Relaxed point defects in Cu2ZnGeTeS3 (P1)

Each is one defect in a periodic cell, named by the atoms that it adds and removes. Nearby atoms may have rearranged, and its site needn't be the most stable one. Unless it was free, the lattice is the bulk crystal's, which may come from another functional.

One S vacancy (Cu12Ge6S17Te6Zn6, charge -2), loosely relaxed in r2SCAN:
47
Lattice="2.7593 8.2246 5.3934 -2.809 -8.2763 5.4979 10.964 0.0575 -0.0506" pbc="T T T"
S 9.553 -1.231 1.221
Te 1.556 1.652 1.239
S 4.137 -1.339 1.354
Te 6.641 1.568 1.438
Cu -0.271 -2.551 2.788
Zn 2.785 0.015 2.753
Zn 8.249 -0.039 2.764
Cu 10.894 2.887 2.775
Cu 5.303 -2.614 2.869
Cu 5.122 3.164 2.885
S -1.38 -4.099 4.046
S 1.271 -1.336 4.028
S 9.642 1.379 4.029
S 12.281 4.255 3.996
S 4.093 -4.185 4.063
S 6.805 -1.367 4.091
S 4.168 1.395 4.09
S 6.847 4.165 4.115
Cu 2.319 -3.138 5.162
Ge 0.51 -4.981 5.343
Cu 8.14 -2.835 5.333
Cu 8.096 2.591 5.281
Cu 2.569 2.655 5.292
Ge 11.027 5.595 5.309
Ge 5.486 -5.426 5.416
Ge 0.018 0 5.424
Ge 5.462 -0.018 5.37
Ge 5.587 5.626 5.39
S 6.824 -4.14 6.738
S 6.889 1.205 6.688
S 1.358 1.315 6.726
Te 3.853 -1.543 6.753
Te 4.046 4.124 6.819
Te 9.508 4.126 6.792
Te 9.718 -1.55 6.92
Zn 0.631 -3.422 8.202
Zn 5.511 -2.885 8.246
Cu 8.136 0 8.238
Zn 5.602 2.481 8.154
Zn 11.091 2.651 8.233
Cu 2.567 0.065 8.285
S 4.073 1.33 9.429
S 6.801 -1.381 9.531
S 9.501 1.389 9.495
S 1.392 -1.4 9.61
Cu -0.045 -0.051 10.79
Cu 5.322 -0.111 10.753

One S vacancy (Cu12Ge6S17Te6Zn6, charge -1, atomic moments summing to 0.7 μB), loosely relaxed in r2SCAN:
47
Lattice="2.7593 8.2246 5.3934 -2.809 -8.2763 5.4979 10.964 0.0575 -0.0506" pbc="T T T"
S 9.564 -1.241 1.218
Te 1.532 1.618 1.243
S 4.148 -1.342 1.345
Te 6.64 1.556 1.421
Cu -0.257 -2.559 2.786
Zn 8.249 -0.051 2.759
Zn 2.777 -0.028 2.757
Cu 10.877 2.882 2.763
Cu 5.313 -2.618 2.864
Cu 5.151 3.154 2.897
S 9.642 1.368 4.021
S 12.287 4.224 3.986
S 4.084 -4.175 4.07
S -1.345 -4.114 4.061
S 1.273 -1.365 4.052
S 6.802 -1.364 4.089
S 4.141 1.391 4.08
S 6.832 4.177 4.086
Cu 2.328 -3.147 5.249
Cu 8.15 -2.847 5.314
Cu 2.57 2.642 5.29
Cu 8.095 2.606 5.265
Ge 11.044 5.598 5.305
Ge 5.481 -5.413 5.414
Ge 0.472 -5.029 5.376
Ge 0.027 0.004 5.418
Ge 5.478 0.004 5.362
Ge 5.599 5.61 5.412
S 6.83 -4.14 6.727
S 6.894 1.227 6.68
S 1.355 1.318 6.729
Te 3.867 -1.505 6.761
Te 4.048 4.123 6.812
Te 9.519 4.123 6.777
Te 9.699 -1.537 6.914
Zn 0.579 -3.301 8.239
Zn 5.533 -2.876 8.228
Cu 8.122 0.021 8.246
Zn 5.603 2.493 8.155
Zn 11.093 2.647 8.238
Cu 2.563 0.081 8.293
S 4.056 1.353 9.437
S 6.814 -1.388 9.527
S 9.492 1.405 9.497
S 1.41 -1.417 9.597
Cu 5.312 -0.103 10.735
Cu -0.053 -0.075 10.767

One Te vacancy (Cu12Ge6S18Te5Zn6, charge -2), loosely relaxed in r2SCAN:
47
Lattice="2.7593 8.2246 5.3934 -2.809 -8.2763 5.4979 10.964 0.0575 -0.0506" pbc="T T T"
S 4.059 -1.298 1.264
Te 6.793 1.406 1.349
S 9.772 -1.181 1.536
Cu 5.373 -2.531 2.727
Zn 8.361 -0.047 2.837
Cu 10.634 2.934 2.831
Cu 5.361 2.967 2.759
Cu -0.156 -2.669 3.011
Zn 3.047 -0.312 3.049
S 1.601 3.573 3.659
S 4.193 -4.128 4.012
S 6.799 4.213 4.038
S 1.313 -1.307 4.099
S 6.816 -1.348 4.074
S 4.268 1.34 4.058
S 9.621 1.43 4.128
S -1.333 -4.194 4.204
Ge 11.449 5.812 4.984
Cu 2.624 -2.897 5.217
Cu 8.106 -2.857 5.276
Cu 2.662 2.446 5.29
Cu 8.155 2.804 5.318
Ge 5.515 -5.43 5.375
Ge 5.623 0.064 5.419
Ge 5.496 5.568 5.36
Ge 0.048 0.077 5.467
Ge -0.23 -5.71 5.745
S 1.386 -4.178 6.637
Te 9.719 4.352 6.613
S 6.853 -4.169 6.716
S 6.889 1.455 6.696
Te 3.989 -1.375 6.778
Te 9.498 -1.365 6.847
S 1.382 1.322 6.793
Te 3.967 4.101 6.807
Zn 0.117 -3.087 8.206
Zn 5.58 -2.827 8.244
Cu 8.015 0.191 8.24
Zn 11.061 2.809 8.151
Cu 2.572 0.087 8.335
Zn 5.517 2.596 8.26
S 6.703 -1.241 9.447
S 1.317 -1.421 9.546
S 3.968 1.433 9.53
S 9.574 1.424 9.459
Cu 10.563 -0.29 10.572
Cu 5.231 -0.065 10.687

One Cu vacancy (Cu11Ge6S18Te6Zn6, charge -1), loosely relaxed in r2SCAN:
47
Lattice="2.7593 8.2246 5.3934 -2.809 -8.2763 5.4979 10.964 0.0575 -0.0506" pbc="T T T"
S 4.153 -1.357 1.293
S 9.603 -1.32 1.269
Te 1.327 1.38 1.374
Te 6.701 1.594 1.492
Zn 8.257 -0.044 2.715
Cu -0.173 -2.621 2.848
Cu 5.322 -2.592 2.842
Zn 2.883 -0.125 2.827
Cu 10.827 2.929 2.792
S 4.215 1.326 4.042
S 9.64 1.385 4.035
S 6.834 4.18 4.03
S 12.321 4.191 4.001
S -1.361 -4.164 4.091
S 4.154 -4.147 4.081
S 1.304 -1.364 4.07
S 6.802 -1.343 4.068
Cu 2.677 2.579 5.238
Cu 8.093 2.654 5.24
Cu 2.594 -2.896 5.281
Cu 8.093 -2.857 5.281
Ge 5.638 5.564 5.334
Ge 11.075 5.602 5.327
Ge 0.041 -5.417 5.416
Ge 0.064 0.049 5.389
Ge 5.515 0.053 5.368
Ge 5.492 -5.437 5.456
S 1.37 -4.194 6.702
S 6.843 -4.117 6.739
S 1.393 1.332 6.716
S 6.857 1.343 6.693
Te 4.019 -1.416 6.838
Te 9.509 -1.354 6.81
Te 4.054 4.128 6.775
Te 9.527 4.142 6.764
Zn 0.137 -2.956 8.226
Zn 5.586 2.605 8.21
Zn 11.059 2.626 8.187
Zn 5.577 -2.88 8.306
Cu 2.571 0.105 8.277
Cu 8.05 0.15 8.261
S 1.394 -1.444 9.537
S 4.041 1.371 9.502
S 9.516 1.402 9.501
S 6.878 -1.357 9.554
Cu 10.832 -0.124 10.696
Cu 5.403 -0.059 10.809

One Zn vacancy (Cu12Ge6S18Te6Zn5, charge -2), loosely relaxed in r2SCAN:
47
Lattice="2.7593 8.2246 5.3934 -2.809 -8.2763 5.4979 10.964 0.0575 -0.0506" pbc="T T T"
S 9.601 -1.354 1.238
S 4.147 -1.351 1.335
Te 1.3 1.414 1.362
Te 6.784 1.444 1.358
Zn 2.822 -0.088 2.8
Zn 8.341 -0.099 2.752
Cu 10.808 2.946 2.844
Cu 5.283 2.962 2.783
Cu -0.176 -2.622 2.862
Cu 5.334 -2.571 2.877
S 12.278 4.269 3.949
S 9.623 1.377 4.044
S 6.813 4.179 4.045
S -1.342 -4.173 4.123
S 4.141 -4.14 4.083
S 1.292 -1.338 4.083
S 6.837 -1.336 4.095
S 4.17 1.379 4.07
Cu 2.567 2.687 5.223
Cu 2.557 -2.922 5.287
Cu 8.103 2.646 5.256
Ge 11.057 5.541 5.291
Ge 5.557 5.664 5.319
Ge 0.101 -5.423 5.439
Ge 5.54 -5.425 5.387
Cu 8.185 -2.769 5.378
Ge 5.552 0.074 5.379
Ge -0.015 -0.003 5.468
S 1.297 -4.128 6.738
S 6.847 -4.126 6.72
S 1.382 1.345 6.692
S 6.891 1.327 6.718
Te 3.988 -1.384 6.794
Te 4.062 4.136 6.771
Te 9.507 4.145 6.798
Te 9.735 -1.508 6.981
Zn 5.549 -2.885 8.237
Cu 8.127 0.025 8.171
Zn 5.584 2.606 8.197
Zn 11.092 2.625 8.19
Cu 2.541 0.112 8.291
S 1.405 -1.435 9.505
S 6.844 -1.402 9.523
S 4.054 1.356 9.476
S 9.527 1.369 9.459
Cu -0.09 -0.206 10.724
Cu 5.333 -0.143 10.735

One Ge vacancy (Cu12Ge5S18Te6Zn6, charge -4), loosely relaxed in r2SCAN:
47
Lattice="2.7593 8.2246 5.3934 -2.809 -8.2763 5.4979 10.964 0.0575 -0.0506" pbc="T T T"
S 4.137 -1.418 1.345
S 9.618 -1.352 1.276
Te 6.747 1.337 1.265
Te 1.325 1.363 1.403
Cu -0.073 -2.733 2.79
Zn 3.009 -0.178 2.769
Zn 8.32 -0.074 2.755
Cu 5.426 2.865 2.832
Cu 10.844 2.943 2.779
Cu 5.308 -2.553 2.871
S 9.665 1.377 4.035
S 12.314 4.222 3.998
S -1.339 -4.162 4.116
S 4.128 -4.124 4.095
S 1.328 -1.39 4.056
S 6.826 -1.317 4.084
S 4.167 1.383 4.119
S 6.862 4.062 4.069
Cu 8.097 2.576 5.212
Cu 8.031 8.006 5.241
Cu 2.607 -2.874 5.34
Cu 8.094 -2.86 5.261
Ge 11.054 5.588 5.331
Ge 0.039 -5.459 5.441
Ge 5.484 -5.405 5.412
Ge 0.116 0.027 5.39
Ge 5.54 0.077 5.411
Cu 2.736 2.771 5.388
Te 4.267 4.337 6.61
S 6.847 -4.119 6.705
S 1.419 1.411 6.664
S 1.351 -4.179 6.789
Te 9.492 -1.354 6.77
S 6.854 1.347 6.759
Te 9.514 4.135 6.787
Te 4.01 -1.365 6.9
Zn 5.403 2.718 8.114
Zn 11.093 2.631 8.176
Zn 5.477 -3.054 8.33
Zn 0.149 -2.77 8.327
Cu 8.043 0.105 8.284
Cu 2.457 0.154 8.291
S 6.846 -1.447 9.501
S 1.34 -1.341 9.529
S 4.024 1.362 9.504
S 9.512 1.424 9.478
Cu 10.791 -0.126 10.644

One Ge vacancy (Cu12Ge5S18Te6Zn6, charge -2, atomic moments summing to 1.6 μB), relaxed in r2SCAN:
47
Lattice="2.7593 8.2246 5.3934 -2.809 -8.2763 5.4979 10.964 0.0575 -0.0506" pbc="T T T"
S 4.101 -1.448 1.345
S 9.611 -1.35 1.278
Te 6.735 1.344 1.298
Te 1.323 1.359 1.395
Cu -0.055 -2.736 2.783
Zn 2.984 -0.173 2.786
Zn 8.329 -0.081 2.769
Cu 10.857 2.936 2.787
Cu 5.323 -2.534 2.864
Cu 5.42 2.879 2.859
S 9.668 1.382 4.047
S 12.311 4.216 4.014
S -1.324 -4.161 4.095
S 4.137 -4.123 4.098
S 1.331 -1.378 4.072
S 6.812 -1.314 4.093
S 4.178 1.382 4.113
S 6.855 4.092 4.065
Cu 8.086 2.606 5.195
Cu 2.603 -2.881 5.336
Cu 8.089 -2.866 5.257
Ge 11.047 5.602 5.335
Cu 8.018 8.007 5.267
Ge 0.04 -5.454 5.44
Ge 5.485 -5.426 5.405
Ge 0.109 0.033 5.387
Ge 5.533 0.075 5.43
Cu 2.712 2.75 5.36
Te 4.277 4.376 6.584
S 6.851 -4.149 6.699
S 1.429 1.382 6.715
S 6.865 1.359 6.739
S 1.355 -4.181 6.788
Te 9.488 -1.346 6.765
Te 9.495 4.139 6.77
Te 4.02 -1.397 6.892
Zn 5.472 2.732 8.111
Zn 11.074 2.641 8.177
Zn 5.507 -3.053 8.325
Zn 0.129 -2.826 8.307
Cu 2.493 0.124 8.318
Cu 8.044 0.123 8.265
S 6.85 -1.433 9.501
S 1.29 -1.337 9.512
S 4.047 1.39 9.483
S 9.513 1.409 9.475
Cu 10.781 -0.122 10.65

One Ge vacancy (Cu12Ge5S18Te6Zn6, charge -3, atomic moments summing to 0.8 μB), relaxed in r2SCAN:
47
Lattice="2.7593 8.2246 5.3934 -2.809 -8.2763 5.4979 10.964 0.0575 -0.0506" pbc="T T T"
S 9.625 -1.354 1.276
Te 6.74 1.335 1.298
S 4.111 -1.451 1.369
Te 1.318 1.355 1.398
Cu -0.05 -2.745 2.782
Zn 2.978 -0.169 2.783
Zn 8.336 -0.092 2.764
Cu 5.417 2.872 2.847
Cu 10.86 2.946 2.791
Cu 5.32 -2.55 2.88
S 9.67 1.375 4.032
S 12.317 4.24 4.009
S -1.323 -4.167 4.104
S 4.127 -4.121 4.105
S 1.328 -1.39 4.062
S 6.821 -1.325 4.087
S 4.176 1.379 4.115
S 6.879 4.06 4.055
Cu 8.104 2.575 5.207
Cu 2.603 -2.874 5.345
Cu 8.084 -2.878 5.255
Ge 11.049 5.601 5.341
Cu 8.007 8.003 5.27
Ge 0.044 -5.457 5.447
Ge 5.478 -5.425 5.397
Ge 0.117 0.032 5.382
Ge 5.541 0.069 5.43
Cu 2.735 2.772 5.359
Te 4.303 4.379 6.583
S 6.844 -4.149 6.701
S 1.416 1.418 6.662
S 1.348 -4.171 6.796
Te 9.479 -1.345 6.751
S 6.855 1.357 6.753
Te 9.505 4.128 6.781
Te 4.006 -1.378 6.901
Zn 5.419 2.73 8.115
Zn 11.084 2.632 8.179
Zn 5.494 -3.049 8.319
Zn 0.145 -2.767 8.322
Cu 8.04 0.109 8.277
Cu 2.458 0.154 8.271
S 6.845 -1.438 9.507
S 1.331 -1.322 9.519
S 4.027 1.372 9.495
S 9.506 1.416 9.474
Cu 10.787 -0.121 10.65

One Ge vacancy (Cu12Ge5S18Te6Zn6, charge -1, atomic moments summing to 0.8 μB), loosely relaxed in r2SCAN:
47
Lattice="2.7593 8.2246 5.3934 -2.809 -8.2763 5.4979 10.964 0.0575 -0.0506" pbc="T T T"
S 9.621 -1.351 1.278
Te 6.729 1.339 1.323
S 4.08 -1.474 1.353
Te 1.325 1.355 1.395
Cu -0.03 -2.743 2.775
Zn 2.96 -0.178 2.79
Zn 8.345 -0.096 2.779
Cu 10.872 2.938 2.796
Cu 5.321 -2.53 2.872
Cu 5.39 2.858 2.855
S 9.678 1.382 4.047
S 6.887 4.025 4.012
S 12.316 4.227 4.023
S -1.313 -4.159 4.085
S 4.14 -4.119 4.107
S 1.328 -1.382 4.079
S 6.816 -1.327 4.091
S 4.171 1.373 4.121
Cu 8.112 2.604 5.209
Cu 2.604 -2.88 5.338
Cu 8.089 -2.877 5.257
Cu 2.714 2.755 5.347
Ge 11.045 5.614 5.339
Cu 7.992 8.006 5.288
Ge 0.034 -5.457 5.437
Ge 5.484 -5.427 5.407
Ge 0.11 0.031 5.392
Ge 5.544 0.063 5.44
Te 4.304 4.414 6.556
S 6.861 -4.157 6.705
S 1.431 1.391 6.712
S 6.856 1.373 6.741
S 1.344 -4.174 6.784
Te 9.483 -1.343 6.764
Te 9.491 4.143 6.779
Te 4.019 -1.399 6.891
Zn 5.461 2.753 8.115
Zn 11.071 2.64 8.182
Zn 5.526 -3.035 8.316
Zn 0.116 -2.83 8.298
Cu 2.489 0.127 8.302
Cu 8.042 0.132 8.257
S 6.846 -1.416 9.51
S 1.264 -1.31 9.485
S 4.046 1.394 9.48
S 9.505 1.408 9.476
Cu 10.78 -0.108 10.655

One interstitial S atom (Cu12Ge6S19Te6Zn6, charge -2), loosely relaxed in r2SCAN:
49
Lattice="2.7593 8.2246 5.3934 -2.809 -8.2763 5.4979 10.964 0.0575 -0.0506" pbc="T T T"
Cu 10.717 0.262 0.164
S 4.088 -1.373 1.141
Te 6.666 1.513 1.342
S 9.543 -1.26 1.358
Te 1.446 1.662 1.455
Zn 2.974 -0.036 2.641
Cu 5.292 -2.433 2.732
Cu -0.17 -2.617 2.8
Zn 8.203 0.004 2.785
Cu 10.787 3.062 2.852
Cu 5.743 2.709 3.382
S -1.409 -4.202 3.946
S 4.243 -4.139 3.906
S 1.365 -1.273 3.872
S 9.727 1.353 4.011
S 6.77 -1.338 4.083
S 12.282 4.29 4.092
S 4.221 1.26 4.186
S 7.346 3.977 4.391
Cu 2.766 -2.734 4.901
Ge 5.489 5.537 4.997
Ge 0.073 -5.471 5.133
Cu 8.111 -2.896 5.183
Ge 0.149 -0.013 5.319
Cu 2.671 2.642 5.293
Ge 5.465 -5.356 5.386
Ge 11.036 5.625 5.419
Ge 5.484 -0.092 5.543
Cu 8.391 2.34 5.512
S 1.418 -4.117 6.03
S 1.389 1.322 6.646
S 6.849 -4.097 6.682
Te 9.557 -1.418 6.715
Te 4.098 4.171 6.743
S 6.88 1.231 6.782
Te 3.882 -1.622 6.917
Te 9.58 4.165 6.903
Zn 5.585 2.606 8.144
Cu 2.446 0.058 8.217
Zn 11.053 2.517 8.173
Cu 8.145 0.051 8.274
Zn 5.609 -2.999 8.363
S 1.964 -3.604 8.469
Zn 0.018 -2.512 8.636
S 4.052 1.255 9.284
S 6.9 -1.386 9.545
S 9.477 1.416 9.542
S 1.192 -0.906 9.832
Cu 5.309 -0.121 10.668

One interstitial S atom (Cu12Ge6S19Te6Zn6, charge -1, atomic moments summing to 0.8 μB), loosely relaxed in r2SCAN:
49
Lattice="2.7593 8.2246 5.3934 -2.809 -8.2763 5.4979 10.964 0.0575 -0.0506" pbc="T T T"
Cu 10.676 0.216 0.092
S 4.109 -1.35 1.163
S 9.536 -1.289 1.337
Te 6.695 1.527 1.343
Te 1.401 1.583 1.411
Cu 5.28 -2.488 2.748
Zn 2.945 -0.04 2.671
Cu -0.168 -2.604 2.811
Zn 8.218 -0.015 2.777
Cu 10.821 3.03 2.815
S 4.948 4.689 3.123
Cu 5.859 2.714 3.441
S -1.428 -4.2 3.914
S 1.378 -1.307 3.912
S 4.188 -4.126 3.953
S 9.743 1.335 3.987
S 6.768 -1.352 4.06
S 12.296 4.264 4.056
S 4.229 1.28 4.163
S 7.408 4.029 4.411
Cu 2.683 -2.823 5.024
Ge 5.438 5.656 5.123
Ge 0.026 -5.456 5.156
Cu 8.13 -2.882 5.172
Ge 0.147 -0.025 5.322
Cu 2.672 2.641 5.277
Ge 5.479 -5.339 5.383
Cu 8.345 2.31 5.448
Ge 11.042 5.624 5.371
Ge 5.487 -0.094 5.504
S 1.242 -4.061 6.2
S 1.398 1.317 6.636
S 6.877 -4.099 6.668
Te 9.547 -1.399 6.737
S 6.855 1.227 6.764
Te 4.081 4.176 6.757
Te 9.544 4.155 6.833
Te 3.917 -1.593 6.914
Zn 11.038 2.521 8.127
Zn 5.59 2.617 8.141
Cu 2.485 0.078 8.214
Zn 5.661 -2.968 8.326
Cu 8.13 0.073 8.258
Zn 0.064 -2.622 8.548
S 4.053 1.307 9.321
S 6.902 -1.361 9.536
S 9.462 1.439 9.507
S 1.169 -0.927 9.765
Cu 5.315 -0.098 10.671

One interstitial Te atom (Cu12Ge6S18Te7Zn6, charge -2), loosely relaxed in r2SCAN:
49
Lattice="2.7593 8.2246 5.3934 -2.809 -8.2763 5.4979 10.964 0.0575 -0.0506" pbc="T T T"
Te 6.765 1.268 1.187
S 9.608 -1.422 1.334
Te 1.363 1.404 1.423
S 4.198 -1.376 1.54
Zn 8.325 -0.072 2.746
Cu 5.461 2.81 2.696
Cu 10.853 2.971 2.765
Cu -0.127 -2.703 2.931
Cu 5.356 -2.685 2.946
Zn 3.029 0.019 2.918
Te 5.396 5.462 3.825
S 7.279 3.703 3.878
S 12.32 4.255 3.946
S 6.801 -1.3 3.997
S 9.742 1.331 3.959
S -1.393 -4.257 4.079
S 4.119 -4.171 4.128
S 1.404 -1.386 4.078
S 4.274 1.493 4.123
Cu 8.003 -2.915 5.077
Cu 2.682 2.771 5.177
Cu 8.028 7.91 5.226
Cu 2.645 -2.888 5.346
Ge 0.108 -0.013 5.34
Ge 0.04 -5.492 5.359
Ge 5.503 -5.453 5.391
Ge 5.551 0.046 5.401
Cu 8.286 2.366 5.36
Ge 11.057 5.546 5.357
Cu 13.594 8.122 5.358
Ge 4.747 6.367 6.194
S 1.365 1.462 6.478
S 6.915 -4.172 6.605
Te 9.35 -1.369 6.556
S 1.314 -4.207 6.682
S 6.911 1.271 6.778
Te 9.52 4.083 6.811
Te 4.056 -1.408 6.93
Te 4.063 3.928 6.957
Zn -0.042 -2.806 8.097
Cu 2.521 0.366 8.063
Zn 5.704 -3.054 8.228
Zn 11.084 2.515 8.156
Cu 8.092 0.035 8.301
Zn 5.626 2.48 8.302
S 0.817 -0.83 9.003
S 6.876 -1.479 9.519
S 4.018 1.231 9.511
S 9.496 1.381 9.5

One interstitial Te atom (Cu12Ge6S18Te7Zn6, charge -1, atomic moments summing to 0.8 μB), loosely relaxed in r2SCAN:
49
Lattice="2.7593 8.2246 5.3934 -2.809 -8.2763 5.4979 10.964 0.0575 -0.0506" pbc="T T T"
Te 6.748 1.279 1.222
S 9.603 -1.426 1.321
Te 1.362 1.376 1.427
S 4.198 -1.358 1.564
Zn 8.334 -0.079 2.749
Cu 5.45 2.883 2.69
Cu 10.857 2.957 2.768
Cu -0.148 -2.693 2.938
Zn 3.018 0.026 2.948
Cu 5.359 -2.674 2.958
S 7.3 3.684 3.841
Te 5.446 5.455 3.811
S 12.318 4.244 3.947
S 6.804 -1.297 4.001
S 9.739 1.331 3.965
S -1.4 -4.26 4.084
S 4.131 -4.179 4.128
S 1.388 -1.381 4.077
S 4.277 1.508 4.131
Cu 8.001 -2.913 5.088
Cu 2.674 2.767 5.195
Cu 8.019 7.918 5.238
Cu 2.645 -2.889 5.325
Ge 0.099 -0.008 5.347
Ge 11.05 5.544 5.347
Ge 0.021 -5.506 5.356
Ge 5.509 -5.467 5.395
Ge 5.566 0.063 5.389
Cu 8.28 2.387 5.364
Cu 2.71 8.005 5.4
Ge 4.803 6.327 6.191
S 1.346 1.463 6.503
S 6.923 -4.19 6.603
Te 9.32 -1.345 6.566
S 1.294 -4.193 6.661
S 6.904 1.29 6.777
Te 9.499 4.097 6.805
Te 4.07 -1.398 6.882
Te 4.04 3.942 6.979
Cu 2.544 0.354 8.045
Zn -0.086 -2.819 8.06
Zn 5.715 -3.033 8.188
Zn 11.048 2.522 8.169
Cu 8.077 0.058 8.315
Zn 5.629 2.488 8.309
S 0.861 -0.886 8.983
S 6.858 -1.476 9.52
S 4.019 1.236 9.506
S 9.513 1.346 9.529

One interstitial Zn atom (Cu12Ge6S18Te6Zn7, charge +2), loosely relaxed in r2SCAN:
49
Lattice="2.7593 8.2246 5.3934 -2.809 -8.2763 5.4979 10.964 0.0575 -0.0506" pbc="T T T"
S 4.106 -1.367 1.273
S 9.655 -1.375 1.29
Te 1.384 1.349 1.297
Te 6.768 1.385 1.358
Zn 8.388 -0.064 2.732
Cu 10.883 2.936 2.741
Cu 5.267 -2.581 2.822
Cu 5.367 2.919 2.826
Cu -0.132 -2.656 2.885
Zn 2.896 -0.142 2.85
S 4.12 -4.149 4.036
S 6.68 -1.186 3.967
S 9.696 1.407 4
S 12.322 4.173 4.025
S -1.149 -4.334 4.115
S 1.338 -1.389 4.065
S 4.118 1.432 4.051
S 6.821 4.152 4.073
Cu 8.191 2.664 5.238
Cu 8.202 8.045 5.236
Ge 0.32 -5.645 5.334
Ge 5.432 -5.49 5.315
Cu 2.616 -2.913 5.264
Ge 0.109 0.038 5.333
Cu 2.584 2.585 5.296
Ge 5.492 0.173 5.361
Ge 5.555 5.549 5.372
Ge 11.08 5.576 5.37
Cu 7.442 -2.317 5.683
Zn 9.046 -4.067 6.265
S 6.934 1.35 6.648
S 1.413 -4.199 6.719
S 1.362 1.293 6.735
S 6.657 -4.146 6.759
Te 4.01 -1.385 6.777
Te 9.535 -1.377 6.812
Te 4.027 4.075 6.792
Te 9.547 4.148 6.827
Zn 5.648 2.585 8.123
Cu 2.564 0.068 8.243
Zn 11.057 2.588 8.202
Zn 0.163 -2.995 8.324
Cu 8.017 0.13 8.251
Zn 5.47 -2.782 8.38
S 4.197 1.192 9.381
S 1.392 -1.441 9.531
S 6.926 -1.418 9.536
S 9.522 1.347 9.473
Cu 10.805 -0.173 10.682

One interstitial Zn atom (Cu12Ge6S18Te6Zn7, charge +1, atomic moments summing to 0.7 μB), loosely relaxed in r2SCAN:
49
Lattice="2.7593 8.2246 5.3934 -2.809 -8.2763 5.4979 10.964 0.0575 -0.0506" pbc="T T T"
S 4.119 -1.377 1.252
S 9.652 -1.384 1.304
Te 1.378 1.348 1.318
Te 6.744 1.382 1.328
Zn 8.39 -0.024 2.708
Cu 10.871 2.961 2.71
Cu 5.273 -2.582 2.821
Zn 2.898 -0.182 2.839
Cu 5.372 2.905 2.834
Cu -0.121 -2.655 2.903
S 6.667 -1.155 3.946
S 9.597 1.518 3.906
S 4.134 -4.159 4.031
S 4.107 1.423 4.045
S 12.322 4.153 4.041
S -1.14 -4.325 4.147
S 1.417 -1.454 4.05
S 6.811 4.164 4.071
Cu 8.156 2.677 5.236
Cu 8.2 8.026 5.224
Ge 5.425 -5.527 5.296
Cu 2.649 -2.937 5.281
Ge 0.15 0.118 5.309
Cu 2.582 2.572 5.304
Ge 0.306 -5.646 5.372
Ge 5.485 0.178 5.363
Ge 5.542 5.551 5.372
Ge 11.084 5.563 5.376
Cu 7.359 -2.306 5.671
Zn 9.016 -4.027 6.276
S 1.422 -4.201 6.74
S 6.638 -4.156 6.712
S 6.93 1.348 6.659
Te 4.016 -1.382 6.794
Te 9.514 -1.44 6.769
S 1.466 1.339 6.847
Te 4.023 4.072 6.775
Te 9.543 4.142 6.835
Zn 5.639 2.599 8.12
Cu 8.045 0.083 8.225
Zn 11.098 2.598 8.21
Zn 0.125 -2.979 8.311
Cu 2.605 0.051 8.32
Zn 5.488 -2.805 8.369
S 4.221 1.219 9.416
S 1.375 -1.44 9.541
S 6.927 -1.435 9.539
S 9.534 1.331 9.452
Cu 10.791 -0.166 10.699

One interstitial Ge atom (Cu12Ge7S18Te6Zn6, charge +4), loosely relaxed in r2SCAN:
49
Lattice="2.7593 8.2246 5.3934 -2.809 -8.2763 5.4979 10.964 0.0575 -0.0506" pbc="T T T"
S 4.225 -1.341 1.322
S 9.317 -1.228 1.285
Te 1.34 1.375 1.381
Te 6.812 1.395 1.355
Cu -0.224 -2.605 2.769
Zn 2.879 -0.134 2.814
Cu 5.332 2.882 2.779
Cu 10.863 2.921 2.765
Cu 5.27 -2.568 2.937
Zn 8.201 0.092 3.065
S 1.282 -1.37 4.018
S 4.182 1.353 4.048
S 6.882 4.073 3.957
S -1.33 -4.156 4.072
S 4.171 -4.195 4.124
S 9.706 1.475 4.103
S 1.42 4.18 4.081
S 6.761 -1.334 4.155
Cu 2.593 -2.887 5.178
Cu 8.152 -2.84 5.248
Cu 2.736 2.618 5.294
Cu 8.116 2.662 5.265
Ge 10.714 5.621 5.322
Ge 0.03 -5.455 5.384
Ge 5.591 -5.427 5.449
Ge 0.11 0.053 5.387
Ge 5.487 0.076 5.418
Ge 5.846 5.51 5.365
Ge 2.736 5.636 5.524
S 1.435 -4.22 6.656
S 6.917 -4.12 6.714
S 1.421 1.367 6.694
S 6.85 1.379 6.676
Te 3.939 -1.439 6.792
Te 9.496 -1.298 6.794
Te 4.261 4.017 6.895
Te 9.429 4.115 6.869
Zn 0.138 -2.946 8.015
Zn 5.544 -2.928 8.147
Cu 2.565 0.13 8.19
Cu 8.007 0.187 8.238
Zn 11.102 2.614 8.185
Zn 5.806 2.293 8.505
S 6.756 -1.359 9.404
S 9.514 1.4 9.448
S 1.536 -1.515 9.482
S 3.996 1.302 9.512
Cu 5.352 -0.139 10.712
Cu 10.745 -0.056 10.745

One interstitial Ge atom (Cu12Ge7S18Te6Zn6, charge +2), loosely relaxed in r2SCAN:
49
Lattice="2.7593 8.2246 5.3934 -2.809 -8.2763 5.4979 10.964 0.0575 -0.0506" pbc="T T T"
Ge 4.326 1.158 1.005
S 9.637 -1.352 1.173
Te 1.203 1.405 1.314
S 4.044 -1.515 1.355
Te 7.043 1.403 1.405
Cu 5.303 2.872 2.706
Cu -0.214 -2.566 2.831
Cu 10.798 2.916 2.82
Cu 5.377 -2.637 2.859
Zn 8.495 -0.274 2.892
Zn 2.72 -0.148 2.899
S 9.412 -3.941 3.949
S 1.387 4.065 4.029
S 6.775 4.118 3.965
S 4.143 -4.115 4.105
S 1.243 -1.383 4.116
S 6.76 -1.309 4.057
S 4.139 1.353 4.071
S 9.652 1.365 4.063
Cu 8.057 2.614 5.193
Ge 5.602 -5.365 5.322
Ge -0.226 -5.198 5.325
Cu 2.622 -2.846 5.301
Cu 7.986 -2.792 5.311
Cu 2.634 2.587 5.293
Ge 5.506 5.496 5.278
Ge 11.12 5.501 5.293
Ge 5.533 0.084 5.397
Ge 0.042 0.049 5.462
Cu 8.641 7.57 5.728
S 1.291 -4.103 6.665
S 6.845 -4.128 6.749
S 1.393 1.329 6.739
S 6.861 1.368 6.699
Te 9.477 4.126 6.689
Te 9.469 -1.365 6.824
Te 4.009 4.111 6.81
Te 3.992 -1.354 6.858
Zn 11.009 2.636 8.098
Zn 5.532 -2.891 8.232
Cu 8.023 0.155 8.247
Zn 5.634 2.659 8.183
Zn 0.07 -2.905 8.271
Cu 2.573 0.148 8.316
S 9.522 1.402 9.417
S 6.952 -1.482 9.474
S 1.387 -1.424 9.506
S 3.877 1.609 9.46
Cu 10.799 -0.128 10.611
